Relaxed structures: P-3m1 MgO2H2(0001) on P-3m1 SrMg2Bi2(0001)

7 cells of MgO2H2(0001) on 3 of SrMg2Bi2(0001), with [1-540] along [1-100]; the film is strained by +0.6% and +0.6% in the plane and +0.0% along its normal. The learned potential PET-MAD placed the film on the substrate, for up to three pairs of terminations. DFT then relaxed up to 6 Å on each side of the interface, with the rest of the substrate held and the rest of the film rigid, and the same atoms of each slab alone.

The interface (18 Bi, 56 H, 46 Mg, 56 O and 9 Sr atoms), relaxed in r2SCAN+rVV10:
185
Lattice="0 8.3066 0 -7.1937 -4.1533 0 0 0 56" pbc="T T F"
Mg -4.798 -2.765 7.572
Mg -2.4 1.388 7.572
Mg -0.003 5.541 7.572
Bi -2.398 -1.383 8.144
Bi -4.796 2.771 8.144
Bi 0 2.771 8.144
Sr -7.19 -4.151 10.273
Sr -4.792 0.002 10.273
Sr -2.394 4.156 10.273
Bi -4.796 -2.769 12.302
Bi -2.398 1.384 12.302
Bi 0 5.538 12.302
Mg -2.398 -1.384 13.263
Mg -4.796 2.769 13.263
Mg 0 2.769 13.263
Mg -4.796 -2.769 15.253
Mg -2.398 1.384 15.253
Mg 0 5.538 15.253
Bi -2.398 -1.384 16.214
Bi -4.796 2.769 16.214
Bi 0 2.769 16.214
Sr -4.796 0 18.228
Sr 0 0 18.228
Sr -2.398 4.153 18.228
Bi -4.796 -2.769 20.241
Bi -2.398 1.384 20.241
Bi 0 5.538 20.241
Mg -2.398 -1.384 21.202
Mg -4.796 2.769 21.202
Mg 0 2.769 21.202
Mg -4.796 -2.769 23.192
Mg -2.398 1.384 23.192
Mg 0 5.538 23.192
Bi -2.398 -1.384 24.153
Bi -4.796 2.769 24.153
Bi 0 2.769 24.153
Sr -7.181 -4.136 26.176
Sr -4.815 0.021 26.168
Sr -2.397 4.107 26.177
Bi -4.82 -2.774 28.195
Bi -7.155 1.339 28.221
Bi -2.447 1.435 28.335
Mg -2.379 6.902 28.671
Mg -7.17 -1.433 29.33
Mg -4.896 2.862 29.35
H -1.603 0.093 30.69
H -4.528 0.276 30.653
H -2.519 2.604 30.698
H -0.549 5.136 30.69
H -3.729 5.623 30.669
H -5.994 -2.569 30.823
H -6.577 3.143 30.849
O -6.658 -2.06 31.334
O -5.711 3.206 31.294
O -1.517 -0.223 31.606
O -4.612 0.342 31.612
O -3.634 5.686 31.635
O -2.588 2.742 31.658
O -0.548 5.075 31.662
Mg -7.081 -3.765 32.646
Mg -4.95 -1.399 32.62
Mg -2.928 0.954 32.638
Mg -6.01 1.499 32.578
Mg -3.931 3.93 32.624
Mg -1.908 6.294 32.596
Mg -0.915 3.364 32.665
O -6.353 -0.28 33.645
O -4.34 2.161 33.63
O -5.36 5.089 33.594
O -0.161 6.903 33.63
O -3.256 -0.819 33.691
O -1.194 1.579 33.675
O -2.264 4.531 33.72
H -6.329 -0.256 34.606
H -1.149 1.599 34.636
H -4.386 2.182 34.59
H -5.386 5.049 34.555
H -0.174 6.888 34.591
H -3.227 -0.857 34.65
H -2.277 4.527 34.681
H -6.669 -1.984 35.241
H -1.559 -0.213 35.239
H -4.6 0.356 35.24
H -2.607 2.722 35.239
H -5.705 3.311 35.24
H -0.551 5.1 35.239
H -3.632 5.697 35.239
O -6.701 -2.011 36.2
O -1.562 -0.231 36.2
O -4.646 0.362 36.2
O -2.59 2.736 36.2
O -5.673 3.329 36.2
O -0.535 5.109 36.2
O -3.618 5.702 36.2
Mg -7.043 -3.791 37.234
Mg -4.988 -1.417 37.234
Mg -2.932 0.956 37.234
Mg -6.016 1.549 37.234
Mg -0.877 3.329 37.234
Mg -3.96 3.922 37.234
Mg -1.905 6.296 37.234
O -3.275 -0.824 38.267
O -6.358 -0.231 38.267
O -1.219 1.549 38.267
O -4.302 2.142 38.267
O -2.247 4.516 38.267
O -5.33 5.109 38.267
O -0.192 6.889 38.267
H -3.275 -0.825 39.232
H -6.358 -0.231 39.232
H -1.22 1.549 39.232
H -4.303 2.142 39.232
H -2.247 4.515 39.232
H -5.33 5.109 39.232
H -0.192 6.888 39.232
H -6.701 -2.011 39.809
H -1.563 -0.231 39.809
H -4.646 0.362 39.809
H -2.59 2.735 39.809
H -5.673 3.329 39.809
H -0.535 5.109 39.809
H -3.618 5.702 39.809
O -6.701 -2.011 40.774
O -1.562 -0.231 40.774
O -4.646 0.362 40.774
O -2.59 2.736 40.774
O -5.673 3.329 40.774
O -0.535 5.109 40.774
O -3.618 5.702 40.774
Mg -7.043 -3.791 41.808
Mg -4.988 -1.417 41.808
Mg -2.932 0.956 41.808
Mg -6.016 1.549 41.808
Mg -0.877 3.329 41.808
Mg -3.96 3.922 41.808
Mg -1.905 6.296 41.808
O -3.275 -0.824 42.841
O -6.358 -0.231 42.841
O -1.219 1.549 42.841
O -4.302 2.142 42.841
O -2.247 4.516 42.841
O -5.33 5.109 42.841
O -0.192 6.889 42.841
H -3.275 -0.825 43.806
H -6.358 -0.231 43.806
H -1.22 1.549 43.806
H -4.303 2.142 43.806
H -2.247 4.515 43.806
H -5.33 5.109 43.806
H -0.192 6.888 43.806
H -6.699 -2.014 44.431
H -1.561 -0.234 44.431
H -4.644 0.359 44.431
H -2.589 2.733 44.431
H -5.672 3.326 44.431
H -0.533 5.106 44.431
H -3.616 5.699 44.431
O -6.695 -2.015 45.39
O -1.557 -0.235 45.39
O -4.64 0.358 45.39
O -2.584 2.731 45.39
O -5.667 3.325 45.39
O -0.529 5.105 45.39
O -3.612 5.698 45.39
Mg -7.04 -3.794 46.432
Mg -4.984 -1.421 46.432
Mg -2.929 0.952 46.432
Mg -6.012 1.546 46.432
Mg -0.874 3.325 46.432
Mg -3.957 3.919 46.432
Mg -1.901 6.292 46.432
O -3.271 -0.828 47.45
O -6.354 -0.235 47.45
O -1.216 1.545 47.45
O -4.299 2.138 47.45
O -2.243 4.512 47.45
O -5.326 5.105 47.45
O -0.188 6.885 47.45
H -3.265 -0.831 48.405
H -6.348 -0.238 48.405
H -1.21 1.542 48.405
H -4.293 2.136 48.405
H -2.237 4.509 48.405
H -5.321 5.102 48.405
H -0.182 6.882 48.405

The strained slab of P-3m1 MgO2H2(0001) alone (56 H, 28 Mg and 56 O atoms), relaxed in r2SCAN+rVV10:
140
Lattice="0 8.3066 0 -7.1937 -4.1533 0 0 0 32" pbc="T T F"
H -6.702 -2.015 7.113
H -1.563 -0.235 7.113
H -4.646 0.359 7.113
H -2.591 2.732 7.113
H -5.674 3.325 7.113
H -0.536 5.105 7.113
H -3.619 5.699 7.113
O -6.703 -2.013 8.069
O -1.564 -0.233 8.069
O -4.647 0.36 8.069
O -2.592 2.734 8.069
O -5.675 3.327 8.069
O -0.537 5.107 8.069
O -3.62 5.7 8.069
Mg -7.045 -3.793 9.096
Mg -4.99 -1.419 9.096
Mg -2.935 0.954 9.096
Mg -6.018 1.547 9.096
Mg -0.879 3.327 9.096
Mg -3.962 3.92 9.096
Mg -1.907 6.294 9.096
O -3.277 -0.826 10.133
O -6.36 -0.233 10.133
O -1.222 1.547 10.133
O -4.305 2.14 10.133
O -2.25 4.514 10.133
O -5.332 5.107 10.133
O -0.194 6.887 10.133
H -3.277 -0.827 11.095
H -6.36 -0.234 11.095
H -1.222 1.546 11.095
H -4.305 2.14 11.095
H -2.249 4.513 11.095
H -5.332 5.106 11.095
H -0.194 6.886 11.095
H -6.702 -2.015 11.717
H -1.564 -0.235 11.717
H -4.647 0.358 11.717
H -2.592 2.731 11.717
H -5.675 3.325 11.717
H -0.536 5.105 11.717
H -3.619 5.698 11.717
O -6.702 -2.016 12.678
O -1.564 -0.236 12.678
O -4.647 0.358 12.678
O -2.592 2.731 12.678
O -5.675 3.324 12.678
O -0.536 5.104 12.678
O -3.619 5.698 12.678
Mg -7.045 -3.796 13.712
Mg -4.989 -1.422 13.712
Mg -2.934 0.951 13.712
Mg -6.017 1.544 13.712
Mg -0.879 3.324 13.712
Mg -3.962 3.918 13.712
Mg -1.906 6.291 13.712
O -3.276 -0.829 14.745
O -6.359 -0.236 14.745
O -1.221 1.544 14.745
O -4.304 2.137 14.745
O -2.249 4.511 14.745
O -5.332 5.104 14.745
O -0.193 6.884 14.745
H -3.276 -0.83 15.71
H -6.359 -0.236 15.71
H -1.221 1.544 15.71
H -4.304 2.137 15.71
H -2.249 4.51 15.71
H -5.332 5.104 15.71
H -0.193 6.884 15.71
H -6.703 -2.016 16.287
H -1.564 -0.236 16.287
H -4.647 0.357 16.287
H -2.592 2.73 16.287
H -5.675 3.324 16.287
H -0.537 5.104 16.287
H -3.62 5.697 16.287
O -6.702 -2.016 17.252
O -1.564 -0.236 17.252
O -4.647 0.358 17.252
O -2.592 2.731 17.252
O -5.675 3.324 17.252
O -0.536 5.104 17.252
O -3.619 5.698 17.252
Mg -7.045 -3.796 18.286
Mg -4.989 -1.422 18.286
Mg -2.934 0.951 18.286
Mg -6.017 1.544 18.286
Mg -0.879 3.324 18.286
Mg -3.962 3.918 18.286
Mg -1.906 6.291 18.286
O -3.276 -0.829 19.319
O -6.359 -0.236 19.319
O -1.221 1.544 19.319
O -4.304 2.137 19.319
O -2.249 4.511 19.319
O -5.332 5.104 19.319
O -0.193 6.884 19.319
H -3.276 -0.83 20.284
H -6.359 -0.236 20.284
H -1.221 1.544 20.284
H -4.304 2.137 20.284
H -2.249 4.51 20.284
H -5.332 5.104 20.284
H -0.193 6.884 20.284
H -6.701 -2.019 20.909
H -1.563 -0.239 20.909
H -4.646 0.354 20.909
H -2.59 2.728 20.909
H -5.673 3.321 20.909
H -0.535 5.101 20.909
H -3.618 5.694 20.909
O -6.697 -2.02 21.868
O -1.558 -0.24 21.868
O -4.641 0.353 21.868
O -2.586 2.727 21.868
O -5.669 3.32 21.868
O -0.53 5.1 21.868
O -3.614 5.693 21.868
Mg -7.041 -3.799 22.91
Mg -4.986 -1.426 22.91
Mg -2.93 0.947 22.91
Mg -6.014 1.541 22.91
Mg -0.875 3.321 22.91
Mg -3.958 3.914 22.91
Mg -1.903 6.287 22.91
O -3.273 -0.833 23.928
O -6.356 -0.24 23.928
O -1.217 1.54 23.928
O -4.3 2.134 23.928
O -2.245 4.507 23.928
O -5.328 5.1 23.928
O -0.19 6.88 23.928
H -3.267 -0.836 24.883
H -6.35 -0.242 24.883
H -1.211 1.538 24.883
H -4.294 2.131 24.883
H -2.239 4.504 24.883
H -5.322 5.098 24.883
H -0.184 6.878 24.883
